Relaxed point defects in La3Ga5O12 (Ia-3d)

Each is one defect in a periodic cell, named by the atoms that it adds and removes. Nearby atoms may have rearranged, and its site needn't be the most stable one. Unless it was free, the lattice is the bulk crystal's, which may come from another functional.

La in place of one O atom (Ga20La13O47, charge +4, atomic moments summing to 0.6 μB), loosely relaxed in r2SCAN:
80
Lattice="6.3306 6.3306 -6.3306 6.3306 6.3306 6.3306 6.3306 -6.3306 -6.3306" pbc="T T T"
O 12.293 0.634 -10.824
Ga 11.043 0.058 -9.582
Ga 9.574 -3.009 -9.506
O 13.97 2.515 -9.105
O 9.88 1.332 -8.872
Ga 12.675 3.193 -7.946
O 8.904 3.798 -7.579
O 8.139 -0.351 -7.06
O 13.325 4.497 -6.762
O 6.951 -4.502 -6.732
O 11.967 1.951 -6.729
Ga 12.343 0.033 -6.526
Ga 9.37 -1.563 -6.398
La 15.787 4.766 -6.362
La 9.381 1.627 -6.348
Ga 9.73 4.774 -6.106
O 8.262 5.934 -6.068
O 6.921 1.902 -5.961
O 10.629 -0.357 -5.754
O 14.521 6.745 -5.688
O 8.808 -2.739 -5.075
O 15.212 2.6 -5.024
O 10.154 3.502 -4.944
La 6.356 -3.152 -4.785
Ga 6.315 3.22 -4.775
La 12.547 3.405 -4.782
O 6.753 -0.63 -4.512
O 12.226 5.743 -4.481
O 16.185 5.101 -3.875
O 9.074 1.313 -3.848
O 9.843 7.619 -3.832
O 5.014 2.577 -3.555
O 7.62 3.856 -3.601
O 13.969 8.904 -3.536
Ga 9.461 -3.132 -3.232
La 4.871 -0.001 -3.166
Ga 7.913 0.018 -3.205
La 10.97 -0.049 -3.222
La 7.893 6.367 -3.154
Ga 11.05 6.368 -3.17
La 14.204 6.396 -3.188
Ga 9.457 3.113 -3.15
O 13.997 3.675 -2.855
O 5.059 -2.524 -2.816
O 11.411 2.452 -2.828
O 9.078 -1.281 -2.559
O 9.879 5.033 -2.578
O 2.778 0.996 -2.323
O 6.762 0.698 -1.902
O 5.875 5.716 -1.945
O 12.2 7.003 -1.872
Ga 2.102 -0.746 -1.776
Ga 12.694 3.089 -1.626
La 6.349 3.219 -1.596
La 12.555 9.468 -1.622
O 10.145 9.168 -1.372
O 8.831 2.765 -1.332
O 3.782 3.604 -1.331
O 10.725 0.388 -0.692
O 4.559 -0.397 -0.601
O 12.065 4.444 -0.478
O 8.232 6.749 -0.525
La 9.647 4.694 -0.181
Ga 9.639 7.932 -0.163
Ga 6.395 0.082 -0.044
Ga 12.518 0.06 -0.024
Ga 9.463 1.582 -0.031
La 3.262 1.673 0.041
Ga 12.659 6.331 -0.027
O 12.012 10.833 0.346
O 5.759 1.949 0.363
O 6.984 4.654 0.508
O 10.774 6.704 0.649
O 10.14 2.783 1.222
Ga 6.365 3.234 1.58
La 7.945 6.817 2.009
O 4.991 3.802 2.708
O 9.11 4.994 2.714
Ga 9.564 3.114 3.07
O 6.64 5.722 4.283

La in place of one O atom (Ga20La13O47, charge -2, atomic moments summing to 0.5 μB), loosely relaxed in r2SCAN:
80
Lattice="6.3306 6.3306 -6.3306 6.3306 6.3306 6.3306 6.3306 -6.3306 -6.3306" pbc="T T T"
Ga 12.509 -0.062 -12.414
O 12.185 0.704 -10.685
Ga 11.013 -0.017 -9.46
O 14.011 2.582 -9.11
O 9.844 1.275 -8.882
Ga 12.718 3.237 -7.95
O 8.79 3.412 -7.747
O 8.114 -0.373 -7.044
O 6.942 -4.541 -6.788
O 11.819 2.098 -6.814
O 13.378 4.508 -6.752
Ga 9.284 4.916 -6.568
Ga 9.344 -1.592 -6.369
La 15.836 4.784 -6.376
Ga 6.357 -0.015 -6.304
Ga 12.273 0.113 -6.318
La 9.426 1.653 -6.328
O 6.967 1.883 -5.919
O 10.525 -0.397 -5.66
O 14.486 6.738 -5.655
O 8.066 6.006 -5.424
O 15.349 2.707 -5.204
O 9.971 3.698 -5.155
O 8.779 -2.815 -5.099
La 6.321 -3.187 -4.777
La 12.387 3.394 -4.839
Ga 6.34 3.118 -4.667
O 6.781 -0.646 -4.462
O 12.254 5.767 -4.453
O 9.132 1.347 -3.839
O 16.168 5.037 -3.797
O 9.885 7.68 -3.836
O 13.955 8.791 -3.589
O 5.093 2.499 -3.464
O 7.608 3.818 -3.497
Ga 9.536 -3.09 -3.293
Ga 7.979 0.041 -3.202
La 11.232 0.039 -3.152
Ga 3.224 3.208 -3.177
Ga 9.443 3.19 -3.241
La 14.204 6.33 -3.16
Ga 11.037 6.389 -3.203
La 4.792 -0.048 -3.053
La 7.904 6.371 -3.099
O 13.927 3.79 -2.902
O 5.101 -2.539 -2.813
O 11.316 2.568 -2.822
O 9.177 -1.247 -2.617
O 2.901 1.427 -2.591
O 9.927 5.017 -2.634
O 6.825 0.672 -1.881
O 5.851 5.728 -1.811
O 12.167 6.981 -1.846
Ga 12.709 3.076 -1.677
La 12.664 9.464 -1.609
La 6.345 3.217 -1.523
O 10.261 9.279 -1.458
O 8.845 2.757 -1.35
O 3.773 3.621 -1.286
O 8.609 6.786 -0.847
O 4.596 -0.385 -0.567
O 10.694 0.448 -0.573
O 12.117 4.406 -0.454
Ga 9.878 7.986 -0.283
La 9.682 4.662 -0.165
La 3.142 1.537 -0.074
Ga 6.37 0.081 -0.015
Ga 9.398 1.596 -0.014
O 5.688 1.919 0.382
O 7.226 4.393 0.402
O 10.902 6.765 0.667
O 11.864 10.72 0.661
O 10.181 2.686 1.241
Ga 6.415 3.201 1.555
La 8.209 6.817 1.625
O 9.434 4.911 2.316
O 5.072 3.844 2.655
Ga 9.533 3.127 3.074
Ga 7.932 5.897 4.21
O 6.187 5.43 4.893

Ga in place of one O atom (Ga21La12O47, charge +1), loosely relaxed in r2SCAN:
80
Lattice="6.3306 6.3306 -6.3306 6.3306 6.3306 6.3306 6.3306 -6.3306 -6.3306" pbc="T T T"
O 12.284 0.621 -10.799
Ga 11.025 -0.001 -9.593
Ga 9.549 3.121 -9.491
O 13.991 2.528 -9.044
O 9.863 1.265 -8.887
Ga 12.66 3.236 -7.946
O 8.863 3.565 -7.614
O 8.144 -0.407 -7.029
O 11.699 2.122 -6.827
O 6.99 -4.495 -6.749
O 13.345 4.508 -6.748
Ga 12.18 0.124 -6.507
Ga 9.368 -1.613 -6.34
Ga 6.365 -0.049 -6.326
La 9.341 1.625 -6.282
La 15.819 4.732 -6.321
Ga 9.478 4.767 -6.339
Ga 6.343 6.32 -6.316
O 6.936 1.894 -5.922
O 10.584 -0.389 -5.658
O 8.216 5.951 -5.657
O 14.54 6.715 -5.691
O 15.098 2.507 -5.1
O 8.841 -2.802 -5.02
O 10.033 3.605 -4.983
La 6.363 -3.195 -4.766
La 12.405 3.44 -4.807
Ga 6.317 3.194 -4.731
O 6.827 -0.667 -4.466
O 12.232 5.763 -4.453
O 9.134 1.307 -3.772
O 16.181 4.991 -3.85
O 9.883 7.64 -3.746
O 5.001 2.553 -3.577
O 13.972 8.836 -3.56
O 7.593 3.819 -3.516
La 4.826 -0.029 -3.156
Ga 7.961 0.002 -3.155
La 11.135 -0.017 -3.165
La 14.228 6.34 -3.166
Ga 3.149 3.123 -3.124
Ga 9.459 3.153 -3.126
La 7.925 6.336 -3.136
Ga 11.061 6.354 -3.112
O 13.939 3.737 -2.869
O 5.088 -2.513 -2.85
O 11.39 2.475 -2.821
O 9.179 -1.272 -2.535
O 9.9 5.019 -2.514
O 2.933 1.276 -2.357
O 6.768 0.665 -1.878
O 5.857 5.75 -1.907
O 12.242 6.986 -1.838
Ga 12.689 3.102 -1.622
La 6.31 3.188 -1.559
La 12.709 9.535 -1.601
O 8.868 2.755 -1.287
O 3.78 3.596 -1.279
O 10.256 9.183 -1.315
O 10.789 0.353 -0.664
O 4.51 -0.444 -0.608
O 8.493 6.749 -0.565
O 12.059 4.405 -0.428
Ga 9.852 7.915 -0.087
Ga 6.367 0.056 -0.028
Ga 9.511 1.549 -0.016
La 3.222 1.566 0.043
La 9.546 4.676 0.027
O 5.709 1.875 0.393
O 6.988 4.463 0.383
O 12.02 10.803 0.41
O 10.93 6.666 0.698
Ga 7.591 7.12 1.189
O 10.174 2.702 1.283
Ga 6.379 3.174 1.573
O 9.218 4.944 2.617
O 5.066 3.828 2.737
Ga 3.189 3.189 3.154
Ga 8.063 6.289 3.321
O 6.762 5.672 4.505

Ga in place of one O atom (Ga21La12O47, charge +3), loosely relaxed in r2SCAN:
80
Lattice="6.3306 6.3306 -6.3306 6.3306 6.3306 6.3306 6.3306 -6.3306 -6.3306" pbc="T T T"
O 12.251 0.633 -10.818
Ga 11.007 -0.014 -9.626
Ga 9.481 -3.168 -9.455
Ga 9.524 3.126 -9.465
O 13.99 2.479 -9.035
O 9.915 1.257 -8.8
Ga 12.739 3.113 -7.839
O 8.845 3.548 -7.62
O 8.153 -0.392 -6.982
O 6.973 -4.482 -6.72
O 13.282 4.464 -6.683
Ga 12.236 -0.28 -6.602
O 12.338 1.717 -6.42
Ga 9.461 4.767 -6.362
Ga 9.364 -1.62 -6.334
Ga 6.346 -0.049 -6.314
La 9.343 1.607 -6.256
La 15.794 4.744 -6.322
O 6.952 1.878 -5.928
O 10.651 -0.401 -5.669
O 8.184 5.942 -5.705
O 14.516 6.716 -5.685
O 15.157 2.567 -5.109
O 8.811 -2.786 -5.016
O 10.043 3.585 -5.023
Ga 6.308 3.185 -4.757
La 6.322 -3.197 -4.709
La 12.357 3.6 -4.648
O 6.745 -0.68 -4.445
O 12.227 5.873 -4.435
O 16.14 5.001 -3.855
O 9.087 1.289 -3.779
O 9.859 7.651 -3.783
O 4.999 2.534 -3.587
O 7.614 3.79 -3.556
O 13.959 8.875 -3.594
Ga 9.5 -3.147 -3.19
Ga 7.912 -0.026 -3.164
La 7.915 6.287 -3.246
La 4.777 -0.046 -3.135
La 11.044 -0.004 -3.119
Ga 9.441 3.139 -3.115
Ga 11.041 6.415 -3.093
La 14.234 6.39 -3.137
O 11.345 2.485 -2.773
O 13.913 3.774 -2.821
O 5.062 -2.634 -2.657
O 9.121 -1.289 -2.522
O 2.834 1.295 -2.464
O 9.902 5.037 -2.52
O 5.877 5.629 -2.031
O 6.738 0.631 -1.873
O 12.233 7.006 -1.816
La 6.324 3.08 -1.635
Ga 12.663 3.115 -1.573
La 12.695 9.54 -1.605
O 8.835 2.764 -1.263
O 3.78 3.597 -1.286
O 10.233 9.178 -1.347
O 10.761 0.373 -0.651
O 4.475 -0.409 -0.61
O 8.354 6.772 -0.492
O 12.03 4.415 -0.39
Ga 9.851 7.914 -0.134
Ga 12.638 0.014 -0.001
Ga 6.343 0.07 -0.019
La 3.181 1.585 0.016
Ga 9.485 1.563 0.019
La 9.552 4.681 0.016
O 5.699 1.91 0.365
O 6.881 4.552 0.361
O 12.011 10.807 0.388
O 10.878 6.662 0.674
Ga 7.593 7.438 1.122
O 10.141 2.73 1.325
Ga 6.319 3.184 1.566
O 9.141 5 2.572
O 5.037 3.848 2.735
Ga 7.991 6.303 3.275
O 6.707 5.72 4.44

Ga in place of one O atom (Ga21La12O47, charge +5), loosely relaxed in r2SCAN:
80
Lattice="6.3306 6.3306 -6.3306 6.3306 6.3306 6.3306 6.3306 -6.3306 -6.3306" pbc="T T T"
O 12.212 0.618 -10.834
Ga 9.573 3.091 -9.557
Ga 9.516 -3.011 -9.48
Ga 11.057 0.067 -9.481
O 13.973 2.457 -9.165
O 9.935 1.38 -8.761
Ga 13.209 3.899 -8.335
O 8.913 3.955 -7.831
O 8.135 -0.374 -7.068
O 6.916 -4.521 -6.782
O 13.287 4.484 -6.641
Ga 9.4 -1.566 -6.415
La 9.273 1.6 -6.319
Ga 9.65 4.812 -6.254
La 15.821 4.789 -6.255
O 6.951 1.907 -5.972
O 8.201 5.922 -5.872
O 10.666 -0.319 -5.826
O 14.491 6.753 -5.68
O 8.803 -2.743 -5.112
O 10.151 3.496 -5.11
La 6.302 -3.21 -4.858
Ga 6.29 3.184 -4.761
O 12.738 0.817 -4.742
La 12.55 3.316 -4.748
O 6.718 -0.593 -4.557
O 12.221 5.716 -4.478
O 9.103 1.304 -3.85
O 9.852 7.61 -3.872
O 16.184 5.117 -3.803
O 4.965 2.56 -3.571
O 7.614 3.796 -3.604
O 13.959 8.924 -3.502
Ga 9.465 -3.191 -3.306
La 4.795 0.068 -3.268
Ga 7.857 0.097 -3.262
La 7.873 6.308 -3.293
La 11.041 0.013 -3.21
Ga 9.468 3.151 -3.157
Ga 11.031 6.338 -3.196
La 14.188 6.407 -3.191
O 13.942 3.774 -2.858
O 5.171 -2.366 -2.846
O 11.328 2.539 -2.813
O 9.831 5.046 -2.582
O 8.679 -1.416 -2.51
O 6.695 0.664 -1.918
O 5.959 5.812 -1.865
O 12.19 6.993 -1.903
La 6.341 3.118 -1.61
Ga 12.66 3.114 -1.639
La 12.493 9.452 -1.596
O 10.068 9.21 -1.379
O 8.82 2.759 -1.326
O 3.768 3.566 -1.34
O 4.498 -0.326 -0.674
O 10.682 0.375 -0.686
O 12.011 4.431 -0.474
O 8.184 6.754 -0.256
Ga 9.636 7.935 -0.193
La 9.544 4.709 -0.111
Ga 12.639 6.287 -0.077
Ga 12.529 -0.005 -0.01
Ga 6.317 0.087 0.006
La 3.16 1.626 -0.017
Ga 9.433 1.59 -0.025
Ga 6.19 6.049 -0.007
O 5.677 1.892 0.399
O 6.94 4.394 0.384
O 11.927 10.778 0.408
O 10.822 6.744 0.551
O 10.104 2.784 1.287
O 8.856 8.836 1.366
Ga 6.317 3.145 1.607
Ga 8.223 7.056 1.869
O 8.916 5.266 2.35
O 4.951 3.842 2.707
O 8.857 7.39 3.731
Ga 8.256 5.614 4.117
O 6.503 5.601 4.489

Ga in place of one O atom (Ga21La12O47, charge -1), loosely relaxed in r2SCAN:
80
Lattice="6.3306 6.3306 -6.3306 6.3306 6.3306 6.3306 6.3306 -6.3306 -6.3306" pbc="T T T"
O 12.263 0.641 -10.799
Ga 11.052 0.037 -9.537
O 13.968 2.517 -9.01
O 9.875 1.311 -8.874
Ga 12.644 3.251 -7.902
O 8.82 3.553 -7.652
O 8.179 -0.408 -6.966
O 11.753 2.123 -6.754
O 6.963 -4.503 -6.699
O 13.285 4.556 -6.736
Ga 12.395 0.155 -6.469
Ga 9.463 4.746 -6.395
Ga 9.433 -1.59 -6.296
Ga 6.397 -0.055 -6.303
La 9.419 1.605 -6.335
La 15.772 4.685 -6.258
Ga 18.956 6.325 -6.325
O 6.983 1.894 -5.901
O 10.728 -0.388 -5.68
O 8.193 5.925 -5.725
O 14.517 6.733 -5.68
O 9.964 3.528 -5.082
O 8.842 -2.77 -5.002
O 14.79 2.968 -4.86
La 6.352 -3.186 -4.716
Ga 6.273 3.15 -4.732
La 12.355 3.536 -4.679
O 6.814 -0.701 -4.419
O 12.196 5.867 -4.42
O 9.903 7.657 -3.875
O 9.117 1.22 -3.783
O 16.194 5.06 -3.77
O 4.936 2.576 -3.577
O 13.953 8.845 -3.556
O 7.579 3.746 -3.526
La 7.957 6.205 -3.298
Ga 3.185 -3.166 -3.173
La 11.123 -0.07 -3.171
La 4.761 0.019 -3.2
Ga 9.446 3.016 -3.165
La 14.2 6.369 -3.165
Ga 7.932 -0.051 -3.104
Ga 15.7 3.207 -3.093
Ga 9.495 9.451 -3.127
Ga 10.934 6.371 -2.929
O 5.066 -2.497 -2.815
O 11.44 2.292 -2.799
O 13.85 3.891 -2.659
O 10.162 4.681 -2.744
O 9.156 -1.317 -2.49
O 2.868 1.325 -2.35
O 6.725 0.675 -1.88
O 5.939 5.779 -1.9
O 12.295 6.989 -1.817
Ga 12.611 3.08 -1.561
La 6.285 3.195 -1.569
La 12.673 9.501 -1.569
O 9.381 6.574 -1.542
O 8.856 2.729 -1.29
O 3.787 3.622 -1.269
O 10.218 9.175 -1.221
O 4.468 -0.425 -0.623
O 10.764 0.343 -0.632
O 12.005 4.383 -0.363
Ga 9.704 7.726 -0.149
Ga 6.324 0.065 -0.001
La 3.198 1.586 0.034
Ga 9.496 1.551 0.006
La 9.53 4.729 -0.026
O 5.69 1.9 0.364
O 7.023 4.424 0.367
O 12.016 10.799 0.43
O 11.019 6.665 0.707
Ga 7.833 7.328 1.187
O 10.143 2.742 1.283
Ga 6.371 3.166 1.57
O 9.16 4.983 2.629
O 5.056 3.785 2.756
Ga 7.977 6.355 3.286
O 6.725 5.667 4.501

Ga in place of one O atom (Ga21La12O47, charge +2, atomic moments summing to 0.8 μB), loosely relaxed in r2SCAN:
80
Lattice="6.3306 6.3306 -6.3306 6.3306 6.3306 6.3306 6.3306 -6.3306 -6.3306" pbc="T T T"
Ga 12.653 0 -12.645
O 12.269 0.63 -10.807
Ga 11.028 -0.01 -9.596
Ga 9.541 3.129 -9.499
O 13.995 2.511 -9.058
O 9.89 1.268 -8.86
Ga 12.686 3.172 -7.913
O 8.874 3.568 -7.63
O 8.169 -0.391 -7.015
O 6.986 -4.491 -6.742
O 11.95 1.926 -6.711
O 13.32 4.493 -6.737
Ga 12.266 -0.106 -6.516
Ga 9.379 -1.612 -6.337
Ga 6.372 -0.035 -6.327
La 9.4 1.614 -6.296
La 15.806 4.743 -6.32
Ga 9.479 4.771 -6.347
O 6.962 1.887 -5.931
O 10.633 -0.406 -5.653
O 8.207 5.952 -5.68
O 14.534 6.717 -5.688
O 15.118 2.516 -5.08
O 8.832 -2.79 -5.02
O 10.052 3.598 -5.008
Ga 6.323 3.188 -4.75
La 12.408 3.483 -4.758
La 6.351 -3.19 -4.747
O 6.793 -0.667 -4.466
O 12.233 5.798 -4.453
O 9.124 1.302 -3.789
O 16.168 4.997 -3.846
O 9.88 7.645 -3.759
O 5.004 2.544 -3.588
O 13.973 8.868 -3.586
O 7.609 3.809 -3.543
Ga 9.512 -3.139 -3.183
La 4.819 -0.031 -3.155
Ga 7.947 -0.002 -3.172
La 11.097 -0.005 -3.153
La 7.916 6.322 -3.192
La 14.233 6.365 -3.162
Ga 3.157 3.149 -3.116
Ga 9.453 3.15 -3.136
Ga 11.063 6.378 -3.11
O 13.933 3.752 -2.85
O 5.071 -2.552 -2.782
O 11.371 2.489 -2.802
O 9.158 -1.272 -2.533
O 9.899 5.036 -2.517
O 2.91 1.288 -2.378
O 5.879 5.681 -1.957
O 6.761 0.653 -1.886
O 12.249 6.998 -1.837
La 6.321 3.134 -1.607
Ga 12.681 3.11 -1.603
La 12.708 9.526 -1.601
O 8.855 2.761 -1.283
O 3.789 3.598 -1.281
O 10.239 9.187 -1.328
O 10.778 0.361 -0.659
O 4.499 -0.422 -0.614
O 8.385 6.777 -0.499
O 12.057 4.42 -0.419
Ga 9.835 7.923 -0.111
Ga 6.363 0.058 -0.031
La 3.218 1.585 0.047
Ga 9.499 1.555 -0.009
La 9.567 4.677 -0.005
O 5.717 1.895 0.378
O 6.914 4.53 0.361
O 12.014 10.802 0.399
O 10.901 6.67 0.666
Ga 7.63 7.232 1.241
O 10.16 2.727 1.284
Ga 6.351 3.19 1.566
O 9.179 4.986 2.579
O 5.057 3.836 2.741
Ga 8.065 6.274 3.39
O 6.733 5.683 4.494

Ga in place of one O atom (Ga21La12O47, charge +4, atomic moments summing to 0.6 μB), relaxed in r2SCAN:
80
Lattice="6.3306 6.3306 -6.3306 6.3306 6.3306 6.3306 6.3306 -6.3306 -6.3306" pbc="T T T"
O 12.222 0.652 -10.804
Ga 9.559 -2.966 -9.468
Ga 11.051 0.021 -9.517
O 13.91 2.592 -9.15
O 9.893 1.3 -8.785
Ga 12.6 3.243 -7.983
O 8.86 3.927 -7.787
O 8.144 -0.374 -7.049
O 13.286 4.504 -6.767
O 6.929 -4.481 -6.746
Ga 9.443 -1.537 -6.392
La 15.784 4.786 -6.382
La 9.301 1.606 -6.312
Ga 18.88 6.342 -6.303
Ga 9.6 4.827 -6.228
O 6.934 1.893 -5.969
O 10.721 -0.288 -5.829
O 8.193 5.955 -5.796
O 14.488 6.749 -5.699
O 8.825 -2.706 -5.092
O 10.133 3.517 -5.093
La 6.332 -3.146 -4.819
O 12.819 0.855 -4.784
Ga 6.283 3.186 -4.763
La 12.534 3.35 -4.787
O 6.732 -0.614 -4.512
O 12.205 5.734 -4.495
O 9.092 1.319 -3.863
O 16.173 5.103 -3.864
O 9.83 7.667 -3.83
O 4.957 2.545 -3.563
O 7.6 3.807 -3.606
O 13.988 8.931 -3.52
Ga 9.447 -3.088 -3.253
Ga 15.897 9.326 -3.252
La 4.834 0.037 -3.241
Ga 7.931 0.01 -3.213
La 11.096 0.046 -3.213
Ga 9.459 3.154 -3.174
La 7.871 6.364 -3.205
Ga 11.014 6.366 -3.207
La 14.175 6.378 -3.204
O 4.945 -2.455 -2.884
O 13.972 3.744 -2.872
O 11.352 2.554 -2.825
O 9.119 -1.255 -2.566
O 9.842 5.046 -2.604
O 2.561 1.055 -2.47
O 6.733 0.663 -1.929
O 5.903 5.732 -1.891
O 12.199 6.992 -1.914
La 6.355 3.127 -1.615
Ga 12.671 3.124 -1.633
La 12.482 9.455 -1.602
O 10.077 9.17 -1.374
O 8.834 2.762 -1.341
O 3.78 3.586 -1.322
O 4.476 -0.343 -0.684
O 10.721 0.393 -0.66
O 8.167 6.718 -0.619
O 12.025 4.455 -0.481
Ga 9.569 7.879 -0.223
La 9.543 4.722 -0.122
Ga 6.26 6.114 -0.055
Ga 12.637 6.302 -0.067
Ga 6.326 0.066 -0.044
La 3.169 1.64 0.028
Ga 9.445 1.584 -0.042
O 5.693 1.887 0.38
O 6.965 4.417 0.363
O 11.928 10.78 0.404
O 10.799 6.735 0.559
O 10.088 2.784 1.251
O 8.853 8.806 1.333
Ga 6.339 3.156 1.58
Ga 8.236 7.182 2.071
O 8.876 5.392 2.31
O 5.014 3.827 2.699
Ga 8.279 5.564 4.114
O 6.536 5.62 4.516

Ga in place of one La atom (Ga21La11O48, charge -2), loosely relaxed in r2SCAN:
80
Lattice="6.3306 6.3306 -6.3306 6.3306 6.3306 6.3306 6.3306 -6.3306 -6.3306" pbc="T T T"
O 12.166 0.66 -10.857
Ga 11.139 -0.014 -9.484
O 13.964 2.66 -9.063
O 9.894 1.277 -8.865
Ga 12.662 3.185 -7.884
O 8.857 3.516 -7.635
O 8.218 -0.417 -6.964
O 6.969 -4.473 -6.731
O 12.012 1.889 -6.704
O 13.3 4.472 -6.683
Ga 9.495 4.72 -6.351
Ga 9.512 -1.606 -6.32
Ga 6.336 -0.03 -6.32
La 9.508 1.563 -6.33
La 15.833 4.754 -6.303
Ga 6.337 6.302 -6.295
Ga 12.661 6.339 -6.314
O 6.972 1.84 -5.953
O 8.193 5.901 -5.832
O 10.786 -0.404 -5.665
O 14.543 6.722 -5.673
O 10.145 3.54 -5.053
O 8.856 -2.764 -5.022
O 15.186 2.788 -5.006
La 6.341 -3.258 -4.695
Ga 6.332 3.124 -4.749
La 12.649 3.168 -4.729
O 6.735 -0.643 -4.441
O 13.036 0.645 -4.428
O 12.262 5.702 -4.445
O 9.122 1.266 -3.809
O 16.226 5.021 -3.767
O 9.992 7.692 -3.824
O 5.022 2.508 -3.558
O 7.633 3.652 -3.571
O 13.944 8.835 -3.555
La 4.748 -0.02 -3.155
La 11.078 -0.012 -3.153
Ga 9.487 3.176 -3.17
Ga 11.018 6.319 -3.151
La 14.245 6.315 -3.158
Ga 15.827 9.477 -3.172
Ga 7.927 -0.014 -3.15
Ga 3.162 3.153 -3.136
Ga 7.915 6.316 -3.135
Ga 9.489 9.461 -3.137
O 11.372 2.502 -2.763
O 5.021 -2.535 -2.746
O 13.941 3.796 -2.749
O 9.125 -1.292 -2.497
O 2.764 1.275 -2.522
O 9.978 4.952 -2.482
O 6.731 0.619 -1.864
O 12.266 6.931 -1.858
O 5.849 5.653 -1.785
La 6.347 3.241 -1.606
Ga 12.645 3.156 -1.56
La 12.654 9.469 -1.588
O 8.858 2.74 -1.284
O 3.78 3.51 -1.27
O 10.146 9.1 -1.252
O 4.475 -0.418 -0.633
O 10.784 0.382 -0.645
O 8.194 6.737 -0.485
O 12.048 4.435 -0.344
La 9.482 4.771 -0.061
Ga 9.509 1.578 0.016
Ga 6.339 6.337 -0.007
Ga 9.497 7.915 0.041
La 3.151 1.53 0.095
O 5.716 1.876 0.367
O 6.969 4.451 0.429
O 12.011 10.748 0.396
O 10.807 6.725 0.656
O 10.111 2.795 1.293
Ga 6.318 3.148 1.588
O 9.094 5.026 2.549
O 5.042 3.81 2.784
Ga 7.901 6.314 3.181
O 6.7 5.661 4.456

Ga in place of one La atom (Ga21La11O48, charge -1, atomic moments summing to 0.9 μB), loosely relaxed in r2SCAN:
80
Lattice="6.3306 6.3306 -6.3306 6.3306 6.3306 6.3306 6.3306 -6.3306 -6.3306" pbc="T T T"
O 12.404 0.596 -10.749
Ga 11.178 -0.013 -9.488
Ga 9.508 3.144 -9.495
O 13.947 2.582 -9.05
O 9.93 1.262 -8.868
Ga 12.653 3.171 -7.882
O 8.867 3.516 -7.632
O 8.204 -0.416 -6.964
O 6.967 -4.47 -6.721
O 12.012 1.877 -6.697
O 13.292 4.465 -6.686
Ga 9.502 -1.606 -6.321
La 9.503 1.564 -6.325
Ga 9.505 4.716 -6.34
La 15.834 4.747 -6.309
Ga 6.369 6.29 -6.285
Ga 12.65 6.331 -6.312
O 6.961 1.841 -5.954
O 8.214 5.892 -5.777
O 10.808 -0.411 -5.716
O 14.53 6.719 -5.673
O 8.858 -2.776 -5.022
O 15.194 2.786 -5.009
O 10.143 3.534 -5.042
Ga 6.323 3.133 -4.754
La 6.357 -3.228 -4.703
La 12.651 3.165 -4.729
O 6.73 -0.654 -4.445
O 13.046 0.636 -4.434
O 12.226 5.704 -4.43
O 9.115 1.268 -3.801
O 16.259 5.04 -3.768
O 9.752 7.582 -3.75
O 5.025 2.507 -3.554
O 7.61 3.712 -3.578
O 13.958 8.838 -3.555
La 4.746 -0.014 -3.154
Ga 7.918 -0.015 -3.152
La 11.078 -0.012 -3.153
Ga 9.454 3.185 -3.18
Ga 10.979 6.316 -3.15
La 14.244 6.32 -3.156
Ga 3.172 3.159 -3.14
Ga 7.914 6.346 -3.098
Ga 9.461 9.453 -3.125
O 5.031 -2.533 -2.754
O 11.349 2.553 -2.756
O 13.954 3.799 -2.751
O 9.116 -1.297 -2.505
O 2.765 1.28 -2.51
O 9.741 5.061 -2.545
O 6.729 0.631 -1.862
O 6.086 5.724 -1.894
O 12.231 6.933 -1.876
La 6.357 3.202 -1.602
Ga 12.654 3.157 -1.561
La 12.656 9.477 -1.581
O 8.859 2.75 -1.279
O 3.814 3.54 -1.28
O 10.148 9.105 -1.262
O 4.47 -0.414 -0.636
O 10.807 0.387 -0.593
O 8.214 6.749 -0.568
O 12.013 4.444 -0.374
Ga 9.501 1.577 0.02
La 9.471 4.764 -0.032
Ga 6.37 6.346 -0.015
Ga 12.654 6.305 0.004
Ga 9.505 7.919 0.03
La 3.139 1.534 0.064
O 5.683 1.862 0.397
O 6.968 4.448 0.415
O 12.011 10.758 0.392
O 10.799 6.718 0.656
O 10.145 2.766 1.304
Ga 6.327 3.145 1.586
O 9.098 5.025 2.535
O 5.022 3.758 2.777
Ga 7.911 6.315 3.182
O 6.706 5.669 4.457
